Relaxed surfaces of CaCl2 (Pnnm)

Miller indices refer to the conventional cell with roughly a = 6.2 Å, b = 6.4 Å, c = 4.2 Å. A slab's termination, or an adsorbate's site, needn't be the most stable one. Unless it was free, the lattice is the bulk crystal's, which may come from another functional.

A (210) slab (20 Ca and 40 Cl atoms), relaxed in r2SCAN with the first 26 atoms held:
60
Lattice="8.3129 0 0 0 14.3992 0 0 0 29.1068" pbc="T T F"
Ca 0 11.277 11.736
Ca 4.156 11.277 11.736
Cl 0 6.629 12.079
Cl 4.156 6.629 12.079
Cl 2.078 12.877 12.538
Cl 6.235 12.877 12.538
Ca 2.078 1.157 13.145
Ca 6.235 1.157 13.145
Cl 2.078 3.836 13.751
Cl 6.235 3.836 13.751
Cl 0 10.083 14.21
Cl 4.156 10.083 14.21
Ca 0 5.436 14.553
Ca 4.156 5.436 14.553
Cl 0 0.789 14.896
Cl 4.156 0.789 14.896
Cl 2.078 7.036 15.356
Cl 6.235 7.036 15.356
Ca 2.078 9.715 15.962
Ca 6.235 9.715 15.962
Cl 2.078 12.395 16.568
Cl 6.235 12.395 16.568
Cl 0 4.243 17.028
Cl 4.156 4.243 17.028
Ca 0 13.995 17.371
Ca 4.156 13.995 17.371
Cl 6.235 2.62 7.409
Cl 2.078 1.847 7.939
Cl 4.174 6.283 8.543
Cl 8.296 6.283 8.543
Ca 4.206 3.433 8.921
Ca 8.264 3.433 8.921
Cl 0.096 12.473 9.381
Cl 4.06 12.473 9.381
Ca 2.078 14.115 9.664
Ca 2.078 6.885 10.296
Ca 6.235 6.862 10.316
Cl 2.078 4.191 10.412
Cl 6.235 4.116 10.53
Cl 6.235 9.584 10.925
Cl 2.078 9.576 10.981
Cl 0.133 1.321 11.208
Cl 4.024 1.321 11.208
Cl 4.289 9.551 17.899
Cl 8.18 9.551 17.899
Cl 6.235 1.297 18.126
Cl 2.078 1.288 18.182
Cl 2.078 6.756 18.577
Cl 6.235 6.681 18.695
Ca 2.078 4.011 18.791
Ca 6.235 3.987 18.811
Ca 6.235 11.156 19.443
Cl 4.253 12.799 19.726
Cl 8.217 12.799 19.726
Ca 0.049 7.439 20.186
Ca 4.107 7.439 20.186
Cl 0.017 4.589 20.563
Cl 4.139 4.589 20.563
Cl 6.235 9.025 21.168
Cl 2.078 8.252 21.698
